Relaxed structures: R-3 Pd20Te7(01-12) on Pbam PbZrO3(100)

1 cell of Pd20Te7(01-12) on 1 of PbZrO3(100), with [01-1-1] along [001]; the film is strained by +4.8% and −0.6% in the plane and −2.6% along its normal. The learned potential PET-MAD placed the film on the substrate, for up to three pairs of terminations. DFT then relaxed up to 6 Å on each side of the interface, with the rest of the substrate held and the rest of the film rigid, and the same atoms of each slab alone.

The interface (84 O, 28 Pb, 60 Pd, 21 Te and 28 Zr atoms), relaxed in r2SCAN+rVV10:
221
Lattice="8.193 0 0 0 11.8044 0 0 0 50.4" pbc="T T F"
O 0.007 1.377 7.207
O 4.104 1.502 7.261
Zr 2.041 1.475 7.8
Zr 6.163 1.473 7.799
Pb 8.182 10.057 7.884
Pb 4.089 4.586 8.073
O 2.058 3.02 8.911
O 6.141 3.011 8.919
O 6.246 11.742 8.996
O 1.964 11.758 9.011
O 2.587 5.87 9.202
O 5.597 5.867 9.203
O 1.409 8.964 9.186
O 6.775 8.955 9.186
Pb 4.096 7.162 10.35
Pb 8.192 7.52 10.285
O 4.095 3.99 10.549
O 8.192 4.584 10.544
Zr 1.996 4.463 10.587
Zr 6.194 4.461 10.586
Zr 2.071 10.354 10.559
Zr 6.12 10.352 10.561
O 4.096 9.983 10.68
Pb 8.191 1.55 10.828
Pb 4.093 1.709 10.897
O 0 10.818 10.971
O 1.896 2.721 11.816
O 6.296 2.724 11.821
O 2.292 5.879 12.072
O 5.897 5.881 12.07
O 1.703 8.872 12.088
O 6.491 8.872 12.087
O 2.407 11.7 12.133
O 5.786 11.702 12.129
O 0 1.11 13.208
Pb 4.096 10.354 13.22
Pb 0 10.284 13.263
O 4.096 1.858 13.35
Zr 2.051 7.371 13.452
Zr 6.142 7.371 13.452
Zr 2.051 1.469 13.552
Zr 6.142 1.469 13.552
Pb 0 4.382 13.741
O 4.096 7.76 13.653
Pb 4.096 4.452 13.783
O 0 7.013 13.796
O 1.786 3.086 14.79
O 6.407 3.086 14.79
O 2.232 0 14.972
O 5.961 0 14.972
O 2.439 5.902 14.972
O 5.754 5.902 14.972
O 1.786 8.718 15.154
O 6.407 8.718 15.154
O 0 4.792 16.148
Pb 0 7.422 16.203
Pb 4.096 7.352 16.161
O 4.096 4.045 16.291
Zr 2.051 10.335 16.392
Zr 6.142 10.335 16.392
Zr 2.051 4.433 16.492
Zr 6.142 4.433 16.492
O 4.096 9.947 16.594
Pb 0 1.52 16.681
Pb 4.096 1.45 16.724
O 0 10.694 16.736
O 1.786 2.816 17.731
O 6.407 2.816 17.731
O 2.439 0 17.912
O 5.754 0 17.912
O 2.232 5.902 17.912
O 5.961 5.902 17.912
O 1.786 8.989 18.094
O 6.407 8.989 18.094
O 0 1.11 19.088
Pb 0 10.284 19.144
Pb 4.096 10.354 19.101
O 4.096 1.858 19.231
Zr 2.051 7.371 19.332
Zr 6.142 7.371 19.332
Zr 2.051 1.469 19.432
Zr 6.142 1.469 19.432
O 4.096 7.76 19.534
Pb 0 4.382 19.621
Pb 4.096 4.452 19.664
O 0 7.013 19.677
O 1.786 3.086 20.671
O 6.407 3.086 20.671
O 2.232 0 20.852
O 5.961 0 20.852
O 2.439 5.902 20.852
O 5.754 5.902 20.852
O 1.786 8.718 21.034
O 6.407 8.718 21.034
O 0 4.792 22.028
Pb 4.096 7.352 22.041
Pb 0 7.422 22.084
O 4.096 4.045 22.171
Zr 2.051 10.335 22.273
Zr 6.142 10.335 22.273
Zr 2.051 4.433 22.373
Zr 6.142 4.433 22.373
O 4.096 9.947 22.474
Pb 4.084 1.355 22.572
Pb 8.18 1.517 22.636
O 0.007 10.64 22.637
O 2.444 0.053 23.732
O 5.809 0.115 23.689
O 1.786 2.85 23.676
O 5.894 5.979 23.677
O 2.345 5.891 23.783
O 6.489 3.008 23.873
O 1.919 9.013 24.017
O 6.274 9.089 24.037
O 0.022 0.989 24.884
Pb 4.086 10.126 24.923
Pb 0.007 10.346 25.008
O 4.122 1.821 25.201
Zr 1.976 7.337 25.243
Zr 6.189 7.357 25.192
Zr 2.085 1.482 25.289
Pb 4.018 4.558 25.258
O 8.183 7.088 25.276
Zr 6.137 1.42 25.351
O 4.099 7.68 25.354
Pb 7.771 4.423 25.772
O 5.726 5.703 26.468
O 2.574 5.779 26.647
O 6.142 11.55 26.55
O 2.007 11.705 26.64
O 1.627 2.901 26.713
O 6.835 2.621 26.864
O 2.036 8.576 26.975
O 6.148 8.553 27.008
Pb 4.186 6.993 27.698
Zr 2.026 10.244 27.929
Zr 6.155 10.222 27.962
Pd 1.453 4.664 28.135
Pb 0.313 1.938 28.234
O 4.084 10.276 28.324
O 8.179 10.414 28.436
Te 7.619 5.586 29.634
Te 5.681 1.265 30.103
Pd 1.901 6.479 30.165
Pd 3.492 11.262 30.234
Pd 0.632 11.444 30.22
Pd 4.928 6.258 30.328
Pd 0.859 3.439 30.55
Pd 6.34 10.57 30.846
Pd 3.36 2.177 30.924
Te 4.453 8.777 30.928
Pd 6.173 3.769 31.041
Pd 1.791 9.12 31.104
Pd 7.146 7.818 31.187
Te 3.163 4.672 31.591
Pd 7.52 1.429 32.064
Te 2.044 0.266 32.288
Pd 0.319 5.501 32.296
Pd 4.884 0.37 32.542
Pd 3.196 7.3 32.7
Pd 5.772 5.924 32.937
Pd 8.134 10.489 32.861
Pd 1.566 2.695 33.236
Pd 5.562 9.076 33.25
Pd 4.513 2.965 33.335
Te 0.61 7.96 33.256
Te 7.169 3.634 33.644
Pd 2.655 9.953 33.843
Pd 2.498 5.154 34.259
Te 6.294 11.444 34.589
Pd 0.661 0.537 34.898
Te 4.623 7.158 34.946
Pd 3.627 0.479 34.979
Pd 7.896 5.999 35.003
Pd 7.709 9.22 35.345
Pd 5.313 4.614 35.405
Pd 2.056 7.819 35.649
Te 3.16 3.013 35.668
Pd 0.392 3.246 35.838
Pd 4.77 9.651 35.888
Pd 5.872 1.878 36.033
Te 1.98 10.516 36.519
Pd 6.287 7.344 36.999
Pd 7.386 11.373 37.143
Pd 3.571 5.982 37.2
Pd 1.904 1.399 37.389
Te 0.805 6.206 37.366
Pd 6.842 4.611 37.632
Pd 4.451 0.003 37.689
Pd 4.264 3.217 38.03
Te 7.533 2.064 38.088
Pd 0.336 8.742 38.059
Pd 3.299 8.695 38.134
Te 5.914 9.583 38.47
Pd 1.255 4.076 38.933
Pd 1.368 11.072 39.126
Te 4.996 5.477 39.313
Pd 7.499 6.541 39.564
Te 3.35 1.25 39.748
Pd 2.333 6.592 39.723
Pd 6.731 0.138 39.932
Pd 6.281 3.209 40.046
Pd 4.188 10.567 40.239
Pd 0.772 1.779 40.38
Pd 4.993 7.791 40.442
Pd 7.477 9.248 40.633
Pd 3.515 3.766 40.661
Te 1.944 9.039 40.755
Te 0.949 4.602 41.637
Pd 4.924 1.398 41.81
Pd 6.269 5.511 41.907
Pd 2.222 11.566 41.879
Pd 0.553 7.141 41.953
Pd 3.401 6.019 42.251
Te 7.881 0.401 42.45
Pd 5.835 10.636 42.39
Pd 7.266 2.921 42.526
Pd 3.713 8.914 42.576
Pd 2.219 2.476 42.674
Te 6.29 8.046 42.839
Te 4.698 3.703 43.185

The strained slab of R-3 Pd20Te7(01-12) alone (60 Pd and 21 Te atoms), relaxed in r2SCAN+rVV10:
81
Lattice="8.193 0 0 0 11.8044 0 0 0 26.88" pbc="T T F"
Pd 2.657 4.245 6.701
Te 7.745 5.233 6.855
Pd 3.521 11.059 7.244
Te 5.848 0.828 7.274
Pd 1.799 6.703 7.305
Pd 5.102 6.051 7.41
Te 4.128 8.475 7.476
Pd 0.328 11.782 7.474
Pd 6.269 9.999 7.668
Pd 0.604 2.892 7.79
Pd 3.482 1.933 8.103
Pd 6.062 3.485 8.156
Pd 1.604 9.262 8.188
Pd 7.341 7.551 8.255
Te 3.583 4.473 8.969
Te 2.049 0.095 9.358
Pd 0.668 5.274 9.371
Pd 7.288 1.3 9.572
Pd 4.846 11.609 9.574
Pd 3.252 7.201 9.673
Pd 7.939 10.349 9.856
Pd 6.002 5.864 10.016
Pd 5.484 8.853 10.129
Te 0.703 7.856 10.318
Pd 1.736 2.612 10.355
Pd 4.809 2.516 10.526
Te 7.323 3.623 10.754
Pd 2.717 9.824 10.91
Pd 2.61 5.146 11.501
Te 6.364 11.328 11.688
Pd 0.779 0.422 11.956
Pd 3.745 0.364 12.036
Te 4.741 7.043 12.003
Pd 8.014 5.883 12.06
Pd 7.827 9.105 12.403
Pd 5.432 4.499 12.463
Te 3.278 2.898 12.725
Pd 2.174 7.704 12.707
Pd 0.51 3.131 12.896
Pd 4.889 9.536 12.945
Pd 5.99 1.763 13.09
Te 2.098 10.401 13.577
Pd 6.405 7.229 14.056
Pd 7.504 11.258 14.201
Pd 3.69 5.867 14.257
Pd 2.023 1.284 14.447
Te 0.923 6.091 14.424
Pd 6.96 4.496 14.69
Pd 4.569 11.692 14.746
Te 7.651 1.949 15.146
Pd 4.383 3.102 15.087
Pd 0.455 8.627 15.117
Pd 3.417 8.58 15.191
Te 6.033 9.468 15.528
Pd 1.373 3.961 15.991
Pd 1.487 10.957 16.183
Te 5.115 5.362 16.37
Pd 7.618 6.426 16.622
Te 3.468 1.135 16.806
Pd 2.451 6.477 16.78
Pd 6.849 0.022 16.99
Pd 6.399 3.094 17.103
Pd 4.306 10.452 17.297
Pd 0.89 1.663 17.438
Pd 5.112 7.676 17.499
Pd 3.634 3.651 17.719
Pd 7.595 9.133 17.691
Te 2.062 8.924 17.812
Te 1.067 4.487 18.694
Pd 5.043 1.283 18.867
Pd 2.34 11.45 18.937
Pd 6.388 5.396 18.965
Pd 0.671 7.026 19.01
Pd 3.519 5.904 19.308
Pd 5.953 10.521 19.447
Te 7.999 0.286 19.508
Pd 7.385 2.805 19.584
Pd 3.831 8.799 19.634
Pd 2.338 2.361 19.732
Te 6.408 7.931 19.896
Te 4.817 3.588 20.243

The interface (84 O, 28 Pb, 60 Pd, 21 Te and 28 Zr atoms), relaxed in r2SCAN+rVV10:
221
Lattice="8.193 0 0 0 11.8044 0 0 0 50.4" pbc="T T F"
O 0.011 1.425 7.249
O 4.096 1.377 7.313
Zr 2.069 1.296 7.864
Zr 6.126 1.264 7.853
Pb 8.155 4.048 8.007
Pb 4.178 4.566 8.068
Pb 8.129 7.485 8.713
O 6.296 2.93 8.831
O 1.898 2.95 8.877
O 5.842 5.673 9.029
O 2.515 5.718 9.051
O 2.061 11.709 9.14
O 6.102 11.785 9.227
O 6.601 8.797 9.334
O 1.728 8.575 9.559
O 0.02 4.567 10.227
Pb 3.655 7.378 10.2
O 4.118 3.993 10.447
Zr 6.157 10.19 10.613
Zr 1.995 10.26 10.634
Zr 2.071 4.438 10.673
Zr 6.132 4.52 10.701
O 4.073 9.98 10.787
Pb 8.167 1.464 10.948
Pb 4.146 1.39 10.99
O 8.188 10.736 11.059
O 6.383 2.796 11.894
O 1.809 2.853 11.945
O 2.296 5.982 11.987
O 2.432 0.032 12.103
O 5.747 0.02 12.119
O 5.976 5.851 12.16
O 1.865 9.049 12.395
O 6.354 9.026 12.361
O 0 1.11 13.287
Pb 0 10.284 13.342
Pb 4.096 10.354 13.299
O 4.096 1.858 13.429
Zr 2.051 7.371 13.531
Zr 6.142 7.371 13.531
Zr 2.051 1.469 13.631
Zr 6.142 1.469 13.631
O 4.096 7.76 13.732
Pb 0 4.382 13.819
Pb 4.096 4.452 13.862
O 0 7.013 13.875
O 1.786 3.086 14.869
O 6.407 3.086 14.869
O 2.232 0 15.051
O 5.961 0 15.051
O 2.439 5.902 15.051
O 5.754 5.902 15.051
O 1.786 8.718 15.232
O 6.407 8.718 15.232
O 0 4.792 16.227
Pb 4.096 7.352 16.239
Pb 0 7.422 16.282
O 4.096 4.045 16.369
Zr 2.051 10.335 16.471
Zr 6.142 10.335 16.471
Zr 2.051 4.433 16.571
Zr 6.142 4.433 16.571
O 4.096 9.947 16.672
Pb 0 1.52 16.76
Pb 4.096 1.45 16.802
O 0 10.694 16.815
O 1.786 2.816 17.809
O 6.407 2.816 17.809
O 2.439 0 17.991
O 5.754 0 17.991
O 2.232 5.902 17.991
O 5.961 5.902 17.991
O 1.786 8.989 18.173
O 6.407 8.989 18.173
O 0 1.11 19.167
Pb 0 10.284 19.222
Pb 4.096 10.354 19.18
O 4.096 1.858 19.31
Zr 2.051 7.371 19.411
Zr 6.142 7.371 19.411
Zr 2.051 1.469 19.511
Zr 6.142 1.469 19.511
O 4.096 7.76 19.613
Pb 0 4.382 19.7
Pb 4.096 4.452 19.743
O 0 7.013 19.755
O 1.786 3.086 20.75
O 6.407 3.086 20.75
O 2.232 0 20.931
O 5.961 0 20.931
O 2.439 5.902 20.931
O 5.754 5.902 20.931
O 1.786 8.718 21.113
O 6.407 8.718 21.113
O 0 4.792 22.107
Pb 4.096 7.352 22.12
O 4.096 4.045 22.25
Pb 0 7.422 22.163
Zr 2.051 10.335 22.352
Zr 6.142 10.335 22.352
Zr 2.051 4.433 22.451
Zr 6.142 4.433 22.451
Pb 0.006 1.545 22.599
Pb 4.114 1.471 22.648
O 4.096 9.947 22.553
O 8.191 10.674 22.699
O 6.38 2.774 23.647
O 1.793 2.817 23.675
O 2.476 0.05 23.849
O 5.714 0.024 23.849
O 2.262 5.961 23.79
O 5.986 5.99 23.764
O 1.823 8.995 24.085
O 6.345 8.995 24.11
O 0.01 1.104 24.937
Pb 4.101 10.357 24.985
Pb 8.188 10.296 25.064
Zr 2.075 7.283 25.216
Zr 6.208 1.508 25.326
Zr 2.03 1.588 25.327
O 4.112 1.982 25.313
Zr 6.146 7.252 25.264
O 4.085 7.823 25.519
O 0.003 7.085 25.669
O 2.059 11.749 26.617
O 6.211 11.659 26.651
O 6.423 2.908 26.813
O 5.576 5.933 26.811
Pb 4.341 3.944 26.878
O 1.659 2.794 26.962
O 2.284 6.212 27.036
O 6.472 8.676 27.122
O 1.734 8.841 27.06
Pb 8.148 4.007 27.657
Pb 4.09 7.369 27.79
Pb 0.281 7.346 27.887
Zr 6.167 10.35 28.049
Zr 2.072 10.518 28.031
O 4.115 10.268 28.211
O 0.05 10.396 28.779
Pd 2.084 2.351 29.062
Te 6.193 1.193 29.842
Pd 0.599 0.171 30.207
Te 4.717 5.253 30.244
Pd 7.545 6.118 30.226
Pd 3.52 0.209 30.288
Pd 1.859 7.385 30.438
Pd 7.838 3.212 30.463
Pd 5.362 7.88 30.491
Pd 7.989 9.175 30.686
Pd 2.151 4.541 30.899
Te 3.305 9.459 30.919
Pd 4.56 2.776 31.124
Pd 5.746 10.659 31.212
Te 1.895 1.9 31.597
Pd 6.226 4.915 32.33
Pd 7.254 1.011 32.352
Pd 3.658 6.432 32.378
Te 0.77 6.078 32.503
Pd 1.869 10.876 32.595
Pd 6.867 7.704 32.747
Pd 4.411 0.549 32.933
Te 7.532 10.224 33.185
Pd 0.33 3.569 33.261
Pd 4.328 9.155 33.252
Pd 3.365 3.804 33.432
Te 5.827 2.737 33.721
Pd 1.389 8.335 33.775
Pd 1.226 1.135 34.383
Te 5.008 6.786 34.588
Pd 7.553 5.881 34.882
Te 3.322 11.065 34.929
Pd 6.595 0.42 34.986
Pd 2.326 5.94 34.962
Pd 6.408 9.003 35.329
Pd 4.012 1.805 35.389
Pd 0.755 10.404 35.633
Te 1.859 3.406 35.651
Pd 7.284 3.173 35.822
Pd 3.47 8.572 35.871
Pd 4.571 4.541 36.017
Te 0.679 7.707 36.503
Pd 4.986 10.879 36.982
Pd 6.085 6.85 37.127
Pd 2.271 0.437 37.184
Te 7.697 0.213 37.35
Pd 0.603 5.02 37.373
Pd 5.541 1.808 37.616
Pd 3.15 6.416 37.672
Pd 2.963 3.202 38.014
Pd 7.228 9.481 38.043
Te 6.232 4.355 38.072
Pd 1.998 9.528 38.117
Te 4.614 8.64 38.454
Pd 8.147 2.343 38.917
Pd 0.067 7.151 39.109
Te 3.696 0.942 39.296
Pd 6.199 11.682 39.548
Te 2.049 5.168 39.732
Pd 1.032 11.631 39.706
Pd 5.43 6.281 39.916
Pd 4.98 3.21 40.029
Pd 2.887 7.656 40.223
Pd 7.664 4.64 40.364
Pd 3.692 10.432 40.425
Pd 2.214 2.652 40.645
Pd 6.176 8.975 40.617
Te 0.643 9.184 40.739
Te 7.841 1.817 41.62
Pd 3.623 5.021 41.794
Pd 4.968 0.908 41.891
Pd 0.921 6.658 41.863
Pd 7.445 11.082 41.936
Pd 2.1 0.4 42.234
Te 6.58 6.018 42.434
Pd 4.534 7.588 42.374
Pd 5.965 3.498 42.51
Pd 2.412 9.309 42.56
Pd 0.918 3.943 42.658
Te 4.989 10.177 42.823
Te 3.397 2.716 43.169

The interface (84 O, 28 Pb, 60 Pd, 21 Te and 28 Zr atoms), relaxed in r2SCAN+rVV10:
221
Lattice="8.193 0 0 0 11.8044 0 0 0 50.4" pbc="T T F"
O 0.007 1.377 7.129
O 4.104 1.502 7.184
Zr 2.041 1.475 7.722
Zr 6.163 1.473 7.722
Pb 8.182 10.057 7.806
Pb 4.089 4.586 7.996
O 2.058 3.02 8.833
O 6.141 3.011 8.842
O 6.246 11.742 8.918
O 1.964 11.758 8.934
O 2.587 5.87 9.125
O 5.597 5.867 9.125
O 1.409 8.964 9.108
O 6.775 8.955 9.109
Pb 8.192 7.52 10.208
Pb 4.096 7.162 10.272
O 4.095 3.99 10.471
Zr 1.996 4.463 10.51
Zr 6.194 4.461 10.509
O 8.192 4.584 10.466
Zr 2.071 10.354 10.482
Zr 6.12 10.352 10.483
O 4.096 9.983 10.602
Pb 8.191 1.55 10.75
Pb 4.093 1.709 10.82
O 0 10.818 10.894
O 1.896 2.721 11.739
O 6.296 2.724 11.743
O 2.292 5.879 11.994
O 5.897 5.881 11.992
O 1.703 8.872 12.01
O 6.491 8.872 12.009
O 2.407 11.7 12.055
O 5.786 11.702 12.051
O 0 1.11 13.13
Pb 4.096 10.354 13.143
Pb 0 10.284 13.186
O 4.096 1.858 13.273
Zr 2.051 7.371 13.374
Zr 6.142 7.371 13.374
Zr 2.051 1.469 13.474
Zr 6.142 1.469 13.474
O 4.096 7.76 13.576
Pb 0 4.382 13.663
Pb 4.096 4.452 13.706
O 0 7.013 13.719
O 1.786 3.086 14.713
O 6.407 3.086 14.713
O 2.232 0 14.894
O 5.961 0 14.894
O 2.439 5.902 14.894
O 5.754 5.902 14.894
O 1.786 8.718 15.076
O 6.407 8.718 15.076
O 0 4.792 16.07
Pb 0 7.422 16.126
Pb 4.096 7.352 16.083
O 4.096 4.045 16.213
Zr 2.051 10.335 16.315
Zr 6.142 10.335 16.315
Zr 2.051 4.433 16.415
Zr 6.142 4.433 16.415
O 4.096 9.947 16.516
Pb 0 1.52 16.603
Pb 4.096 1.45 16.646
O 0 10.694 16.659
O 1.786 2.816 17.653
O 6.407 2.816 17.653
O 2.439 0 17.835
O 5.754 0 17.835
O 2.232 5.902 17.835
O 5.961 5.902 17.835
O 1.786 8.989 18.016
O 6.407 8.989 18.016
O 0 1.11 19.011
Pb 4.096 10.354 19.023
Pb 0 10.284 19.066
O 4.096 1.858 19.153
Zr 2.051 7.371 19.255
Zr 6.142 7.371 19.255
Zr 2.051 1.469 19.355
Zr 6.142 1.469 19.355
Pb 0 4.382 19.544
O 4.096 7.76 19.456
Pb 4.096 4.452 19.586
O 0 7.013 19.599
O 1.786 3.086 20.593
O 6.407 3.086 20.593
O 2.232 0 20.775
O 5.961 0 20.775
O 2.439 5.902 20.775
O 5.754 5.902 20.775
O 1.786 8.718 20.957
O 6.407 8.718 20.957
O 0 4.792 21.951
Pb 0 7.422 22.006
Pb 4.096 7.352 21.964
O 4.096 4.045 22.093
Zr 2.051 10.335 22.195
Zr 6.142 10.335 22.195
Zr 2.051 4.433 22.295
Zr 6.142 4.433 22.295
O 4.096 9.947 22.397
Pb 4.149 1.336 22.467
Pb 8.181 1.447 22.548
O 0 10.638 22.543
O 2.426 0.135 23.574
O 5.861 0.154 23.583
O 5.931 5.943 23.65
O 1.665 2.968 23.713
O 2.235 5.926 23.668
O 6.557 3 23.77
O 1.871 9.104 23.947
O 6.278 9.121 23.987
O 0.039 0.958 24.79
Pb 4.12 10.04 24.856
Pb 8.163 10.265 24.928
O 4.072 7.744 24.972
O 4.155 1.815 25.101
Zr 1.976 7.358 25.138
Zr 2.132 1.429 25.186
Pb 4.017 4.588 25.247
Zr 6.14 7.314 25.173
Zr 6.185 1.435 25.271
O 8.158 7.271 25.255
Pb 0.022 4.218 25.368
O 1.612 2.917 26.525
O 2.563 5.872 26.482
O 5.499 5.851 26.493
O 6.13 11.618 26.532
O 1.956 0.006 26.668
O 6.986 2.686 26.709
O 2.216 8.636 26.894
O 5.901 8.62 26.943
Pb 4 6.959 27.725
Zr 2.006 10.293 27.875
Zr 6.093 10.271 27.911
Pb 0.406 2.133 28.137
O 4.036 10.432 28.348
O 8.145 10.373 28.377
Te 7.452 5.691 29.653
Te 5.633 1.345 30.078
Pd 0.503 11.524 30.113
Pd 3.389 11.396 30.201
Pd 4.798 6.362 30.299
Pd 1.736 6.553 30.286
Pd 0.785 3.599 30.538
Pd 6.245 10.651 30.808
Pd 3.321 2.29 30.938
Te 4.344 8.883 30.91
Pd 6.053 3.844 31.039
Pd 1.69 9.245 31.082
Pd 7.016 7.912 31.199
Te 3.062 4.764 31.628
Pd 7.477 1.528 32.016
Te 1.92 0.359 32.211
Pd 0.113 5.588 32.308
Pd 4.809 0.452 32.523
Pd 3.092 7.46 32.727
Pd 8.024 10.59 32.837
Pd 5.567 5.981 32.9
Pd 1.514 2.768 33.238
Te 0.5 8.064 33.249
Pd 5.435 9.216 33.239
Pd 4.451 3.021 33.367
Te 7.072 3.702 33.659
Pd 2.526 10.093 33.848
Pd 2.4 5.256 34.222
Te 6.209 11.556 34.582
Pd 0.577 0.65 34.895
Te 4.539 7.271 34.943
Pd 3.543 0.592 34.976
Pd 7.812 6.112 35
Pd 7.624 9.333 35.343
Pd 5.229 4.727 35.403
Pd 1.972 7.932 35.647
Te 3.076 3.126 35.665
Pd 0.308 3.359 35.836
Pd 4.686 9.764 35.885
Pd 5.788 1.991 36.03
Te 1.895 10.629 36.517
Pd 6.203 7.457 36.996
Pd 7.301 11.486 37.141
Pd 3.487 6.095 37.197
Pd 1.82 1.512 37.387
Te 0.721 6.319 37.364
Pd 6.758 4.724 37.63
Pd 4.367 0.116 37.686
Pd 4.18 3.33 38.027
Te 7.449 2.177 38.086
Pd 3.214 8.808 38.131
Pd 0.252 8.855 38.056
Te 5.787 9.708 38.433
Pd 1.188 4.16 38.884
Pd 1.281 11.207 39.166
Te 4.926 5.642 39.311
Pd 7.426 6.606 39.598
Pd 2.22 6.666 39.719
Te 3.275 1.385 39.769
Pd 6.642 0.261 39.936
Pd 6.216 3.355 40.044
Pd 4.084 10.676 40.232
Pd 0.672 1.921 40.399
Pd 7.227 9.273 40.518
Pd 3.458 3.912 40.645
Pd 4.727 7.887 40.606
Te 1.845 9.112 40.668
Te 0.807 4.79 41.576
Pd 4.87 1.587 41.833
Pd 6.074 5.691 41.921
Pd 2.3 0.089 41.964
Pd 0.424 7.304 42.031
Pd 3.162 6.091 42.316
Pd 5.778 10.806 42.374
Te 7.805 0.654 42.493
Pd 7.142 3.171 42.569
Pd 3.446 9.29 42.637
Pd 2.092 2.767 42.683
Pd 0.44 9.977 42.783
Te 6.146 8.247 42.906
Te 4.564 3.871 43.239

The strained slab of R-3 Pd20Te7(01-12) alone (60 Pd and 21 Te atoms), relaxed in r2SCAN+rVV10:
81
Lattice="8.193 0 0 0 11.8044 0 0 0 26.88" pbc="T T F"
Te 7.532 5.374 6.67
Te 5.843 0.96 7.068
Pd 3.451 11.118 7.192
Pd 0.52 11.629 7.219
Pd 1.791 6.381 7.292
Pd 4.96 6.136 7.363
Te 4.261 8.637 7.504
Pd 0.914 3.342 7.622
Pd 6.353 10.213 7.55
Pd 3.504 1.999 7.957
Pd 6.067 3.585 8.013
Pd 1.588 9.104 7.963
Pd 7.215 7.654 8.119
Te 3.175 4.516 8.482
Pd 7.48 1.412 9.139
Te 2.019 0.184 9.244
Pd 0.299 5.374 9.301
Pd 4.923 0.018 9.429
Pd 3.216 7.331 9.565
Pd 8.011 10.427 9.725
Pd 5.822 5.91 9.912
Pd 5.454 9.012 10.014
Pd 1.649 2.611 10.243
Te 0.636 7.899 10.179
Pd 4.677 2.643 10.37
Te 7.162 3.57 10.628
Pd 2.614 9.889 10.775
Pd 2.616 5.126 11.106
Te 6.304 11.361 11.541
Pd 0.675 0.47 11.816
Pd 3.641 0.412 11.896
Pd 7.91 5.932 11.92
Te 4.637 7.091 11.863
Pd 5.327 4.547 12.323
Pd 7.722 9.153 12.263
Te 3.174 2.946 12.585
Pd 2.07 7.752 12.567
Pd 0.406 3.179 12.756
Pd 4.784 9.584 12.805
Pd 5.886 1.811 12.95
Te 1.993 10.449 13.437
Pd 6.301 7.277 13.916
Pd 3.585 5.915 14.117
Pd 7.399 11.306 14.061
Pd 1.918 1.332 14.307
Te 0.819 6.139 14.284
Pd 6.856 4.544 14.55
Pd 4.464 11.74 14.606
Pd 4.278 3.15 14.947
Te 7.547 1.997 15.006
Pd 0.35 8.675 14.977
Pd 3.312 8.628 15.051
Te 5.885 9.528 15.353
Pd 1.286 3.98 15.804
Pd 1.379 11.027 16.087
Te 5.024 5.462 16.232
Pd 7.524 6.426 16.518
Pd 2.318 6.486 16.639
Te 3.373 1.204 16.689
Pd 6.74 0.081 16.857
Pd 6.314 3.175 16.965
Pd 4.182 10.495 17.152
Pd 0.77 1.74 17.319
Pd 7.325 9.093 17.438
Pd 4.825 7.707 17.526
Pd 3.556 3.731 17.565
Te 1.942 8.932 17.588
Te 0.905 4.61 18.497
Pd 4.968 1.407 18.753
Pd 6.172 5.511 18.841
Pd 2.398 11.713 18.884
Pd 0.522 7.124 18.951
Pd 3.26 5.911 19.236
Pd 5.876 10.626 19.294
Te 7.903 0.474 19.414
Pd 7.24 2.99 19.489
Pd 2.19 2.587 19.603
Pd 3.543 9.11 19.557
Pd 0.538 9.797 19.703
Te 6.244 8.066 19.826
Te 4.662 3.691 20.16
